Relaxed structures: Pnnm PtO2(100) on R-3m YOF(0001)

4 cells of PtO2(100) on 5 of YOF(0001), with [001] along [10-10]; the film is strained by +4.6% and +4.0% in the plane and −5.2% along its normal. The learned potential PET-MAD placed the film on the substrate, for up to three pairs of terminations. DFT then relaxed up to 6 Å on each side of the interface, with the rest of the substrate held and the rest of the film rigid, and the same atoms of each slab alone.

The interface (30 F, 110 O, 40 Pt and 30 Y atoms), relaxed in r2SCAN+rVV10:
210
Lattice="0 6.5576 0 -9.4651 -3.2788 0 0 0 53.76" pbc="T T F"
F -7.569 -2.182 7.169
F -9.463 1.097 7.169
F -5.676 1.097 7.169
F -1.891 1.097 7.169
F -3.784 4.375 7.169
Y -5.679 -1.093 8.232
Y -7.572 2.186 8.232
Y -3.786 2.186 8.232
Y 0 2.185 8.232
Y -1.893 5.464 8.232
O -9.464 -3.279 8.802
O -7.571 0 8.802
O -3.784 0 8.802
O -5.678 3.279 8.802
O -1.891 3.279 8.802
O -5.679 -1.092 10.488
O -7.572 2.186 10.488
O -3.786 2.186 10.488
O 0.001 2.186 10.488
O -1.893 5.465 10.488
Y -7.573 0.001 11.05
Y -3.787 0 11.05
Y -0.001 0 11.05
Y -5.68 3.279 11.05
Y -1.894 3.279 11.05
F -7.572 -2.186 12.11
F -5.679 1.093 12.11
F -1.893 1.093 12.11
F -3.786 4.372 12.11
F 0 4.372 12.11
F -7.572 0 13.466
F -3.786 0 13.466
F 0 0 13.466
F -5.679 3.279 13.466
F -1.893 3.279 13.466
Y -7.572 -2.186 14.512
Y -5.679 1.093 14.512
Y -1.893 1.093 14.512
Y -3.786 4.372 14.512
Y 0 4.372 14.512
O -5.679 -1.093 15.068
O -7.572 2.186 15.068
O -3.786 2.186 15.068
O 0 2.186 15.068
O -1.893 5.465 15.068
O -7.572 -2.186 16.785
O -5.679 1.093 16.785
O -1.893 1.093 16.785
O -3.786 4.372 16.785
O 0 4.372 16.785
Y -5.679 -1.093 17.34
Y -7.572 2.186 17.34
Y -3.786 2.186 17.34
Y 0 2.186 17.34
Y -1.893 5.465 17.34
F -7.572 0 18.387
F -3.786 0 18.387
F 0 0 18.387
F -5.679 3.279 18.387
F -1.893 3.279 18.387
F -9.441 -1.085 19.733
F -3.824 2.219 19.732
F -1.869 5.461 19.736
F -5.688 -1.099 19.769
F -7.575 2.16 19.767
Y -1.891 3.3 20.744
Y -7.556 -0.04 20.841
Y -3.778 0.021 20.751
Y -5.695 3.298 20.838
Y -0.009 6.543 20.795
O -1.916 1.153 21.25
O -7.618 -2.225 21.36
O -9.452 1.037 21.392
O -5.656 1.092 21.37
O -3.751 4.407 21.354
O -3.716 0.055 23.031
O -0.265 0.019 23.052
F -7.567 2.132 23.075
O -1.898 3.306 23.083
O -5.554 3.433 23.114
O -7.466 -0.252 23.177
Y -1.942 1.181 23.548
Y -9.399 1.048 23.63
Y -5.673 1.098 23.611
Y -3.73 4.409 23.634
Y -7.668 -2.33 23.713
F -9.366 -0.915 24.923
F -4.688 -0.66 25.088
F -4.333 2.476 25.134
F -8.974 2.567 25.327
O -1.845 4.29 25.619
O -2.008 0.912 25.836
O -6.713 0.968 25.789
O -6.763 -2.316 25.859
Pt -5.802 2.593 26.633
Pt -1.108 2.576 26.601
Pt -1.045 5.864 26.636
Pt -5.867 -0.682 26.669
O -4.77 0.949 27.233
O -4.745 4.245 27.211
O -0.018 4.2 27.216
O -0.054 0.972 27.27
O -2.385 -0.687 28.068
O -7.096 2.602 28.106
O -2.353 2.617 28.106
O -7.092 -0.678 28.177
Pt -8.168 -2.315 28.731
Pt -8.166 0.957 28.722
Pt -3.428 0.962 28.705
Pt -3.428 4.244 28.708
O -9.23 -0.677 29.319
O -4.489 -0.675 29.307
O -9.235 2.598 29.298
O -4.484 2.601 29.309
O -2.117 0.962 30.238
O -2.12 4.245 30.243
O -6.851 -2.321 30.255
O -6.857 0.969 30.256
Pt -5.783 -0.675 30.84
Pt -5.782 2.602 30.841
Pt -1.054 2.603 30.842
Pt -1.053 5.881 30.837
O -9.437 -2.315 31.407
O -9.437 0.963 31.407
O -4.705 0.963 31.407
O -4.705 4.242 31.407
O -7.066 -0.674 32.384
O -2.333 -0.674 32.384
O -7.066 2.605 32.384
O -2.333 2.605 32.384
Pt -8.155 -2.313 32.961
Pt -8.155 0.966 32.961
Pt -3.423 0.966 32.961
Pt -3.423 4.245 32.961
O -9.243 -0.673 33.537
O -4.511 -0.674 33.537
O -9.243 2.605 33.537
O -4.511 2.605 33.537
O -6.878 -2.312 34.517
O -6.878 0.967 34.517
O -2.145 0.967 34.517
O -2.145 4.245 34.517
Pt -5.79 -0.674 35.093
Pt -5.79 2.605 35.093
Pt -1.057 2.605 35.093
Pt -1.057 5.884 35.093
O -9.437 -2.315 35.672
O -9.437 0.963 35.672
O -4.705 0.963 35.672
O -4.705 4.242 35.672
O -7.066 -0.674 36.65
O -2.333 -0.674 36.65
O -7.066 2.605 36.65
O -2.333 2.605 36.65
Pt -8.155 -2.313 37.226
Pt -8.155 0.966 37.226
Pt -3.423 0.966 37.226
Pt -3.423 4.245 37.226
O -9.243 -0.673 37.802
O -4.511 -0.674 37.802
O -9.243 2.605 37.802
O -4.511 2.605 37.802
O -6.878 -2.312 38.782
O -6.878 0.967 38.782
O -2.145 0.967 38.782
O -2.145 4.245 38.782
Pt -5.79 -0.674 39.358
Pt -5.79 2.605 39.358
Pt -1.057 2.605 39.358
Pt -1.057 5.884 39.358
O -9.437 -2.315 39.938
O -9.437 0.963 39.938
O -4.705 0.963 39.938
O -4.705 4.242 39.938
O -7.066 -0.674 40.915
O -2.333 -0.674 40.915
O -7.066 2.605 40.915
O -2.333 2.605 40.915
Pt -8.155 -2.313 41.491
Pt -8.155 0.966 41.491
Pt -3.423 0.966 41.491
Pt -3.423 4.245 41.491
O -9.215 -0.674 42.102
O -4.482 -0.674 42.102
O -9.215 2.605 42.102
O -4.482 2.605 42.102
O -6.863 -2.312 43.017
O -6.863 0.967 43.017
O -2.13 0.967 43.017
O -2.13 4.245 43.017
Pt -5.792 -0.673 43.627
Pt -5.792 2.606 43.627
Pt -1.06 2.606 43.627
Pt -1.06 5.885 43.627
O -4.747 0.967 44.274
O -0.015 0.967 44.274
O -4.747 4.245 44.274
O -0.015 4.245 44.274
O -7.043 -0.674 45.159
O -2.31 -0.674 45.159
O -7.043 2.605 45.159
O -2.31 2.605 45.159
Pt -8.137 -2.314 45.725
Pt -8.137 0.965 45.725
Pt -3.404 0.965 45.725
Pt -3.404 4.243 45.725
O -8.955 -0.675 46.528
O -4.222 -0.675 46.528
O -8.955 2.604 46.528
O -4.222 2.604 46.528

The strained slab of Pnnm PtO2(100) alone (80 O and 40 Pt atoms), relaxed in r2SCAN+rVV10:
120
Lattice="0 6.5576 0 -9.4651 -3.2788 0 0 0 34.56" pbc="T T F"
O -6.573 0.968 6.911
O -1.841 0.968 6.912
O -6.573 4.247 6.911
O -1.841 4.247 6.912
Pt -5.769 -0.671 7.744
Pt -5.768 2.607 7.744
Pt -1.036 2.607 7.744
Pt -1.036 5.886 7.744
O -9.419 -2.311 8.298
O -9.419 0.968 8.297
O -4.686 0.968 8.297
O -4.686 4.247 8.297
O -7.103 -0.671 9.22
O -2.37 -0.671 9.22
O -7.103 2.608 9.219
O -2.37 2.608 9.22
Pt -8.16 -2.31 9.834
Pt -8.16 0.969 9.834
Pt -3.428 0.969 9.834
Pt -3.428 4.247 9.834
O -9.224 -0.671 10.425
O -4.492 -0.671 10.425
O -9.225 2.608 10.425
O -4.492 2.608 10.425
O -6.859 -2.31 11.371
O -6.859 0.969 11.371
O -2.127 0.969 11.371
O -2.127 4.248 11.371
Pt -5.789 -0.671 11.957
Pt -5.789 2.608 11.957
Pt -1.056 2.608 11.957
Pt -1.056 5.887 11.957
O -9.441 -2.31 12.524
O -9.441 0.969 12.524
O -4.709 0.969 12.524
O -4.709 4.247 12.524
O -7.07 -0.669 13.501
O -2.337 -0.669 13.501
O -7.07 2.61 13.501
O -2.337 2.61 13.501
Pt -8.159 -2.308 14.077
Pt -8.159 0.971 14.077
Pt -3.427 0.971 14.077
Pt -3.427 4.25 14.077
O -9.248 -0.668 14.654
O -4.515 -0.668 14.654
O -9.248 2.61 14.654
O -4.515 2.61 14.654
O -6.882 -2.307 15.634
O -6.882 0.972 15.634
O -2.149 0.972 15.634
O -2.149 4.25 15.634
Pt -5.794 -0.668 16.21
Pt -5.794 2.61 16.21
Pt -1.061 2.61 16.21
Pt -1.061 5.889 16.21
O -9.441 -2.31 16.789
O -9.441 0.969 16.789
O -4.709 0.969 16.789
O -4.709 4.247 16.789
O -7.07 -0.669 17.767
O -2.337 -0.669 17.767
O -7.07 2.61 17.767
O -2.337 2.61 17.767
Pt -8.159 -2.308 18.342
Pt -8.159 0.971 18.342
Pt -3.427 0.971 18.342
Pt -3.427 4.25 18.342
O -9.248 -0.668 18.919
O -4.515 -0.668 18.919
O -9.248 2.61 18.919
O -4.515 2.61 18.919
O -6.882 -2.307 19.899
O -6.882 0.972 19.899
O -2.149 0.972 19.899
O -2.149 4.25 19.899
Pt -5.794 -0.668 20.475
Pt -5.794 2.61 20.475
Pt -1.061 2.61 20.475
Pt -1.061 5.889 20.475
O -9.441 -2.31 21.055
O -9.441 0.969 21.055
O -4.709 0.969 21.055
O -4.709 4.247 21.055
O -7.07 -0.669 22.032
O -2.337 -0.669 22.032
O -7.07 2.61 22.032
O -2.337 2.61 22.032
Pt -8.159 -2.308 22.608
Pt -8.159 0.971 22.608
Pt -3.427 0.971 22.608
Pt -3.427 4.25 22.608
O -9.219 -0.669 23.218
O -4.487 -0.669 23.218
O -9.219 2.61 23.218
O -4.487 2.61 23.218
O -6.867 -2.307 24.134
O -6.867 0.972 24.134
O -2.134 0.972 24.134
O -2.134 4.251 24.134
Pt -5.796 -0.668 24.744
Pt -5.796 2.611 24.744
Pt -1.063 2.611 24.744
Pt -1.063 5.89 24.744
O -4.751 0.972 25.39
O -0.019 0.972 25.39
O -4.751 4.251 25.39
O -0.019 4.25 25.39
O -7.046 -0.668 26.276
O -2.314 -0.668 26.276
O -7.046 2.61 26.276
O -2.314 2.61 26.276
Pt -8.141 -2.309 26.842
Pt -8.141 0.97 26.842
Pt -3.408 0.97 26.842
Pt -3.408 4.249 26.842
O -8.959 -0.67 27.645
O -4.226 -0.669 27.645
O -8.959 2.609 27.645
O -4.226 2.609 27.645
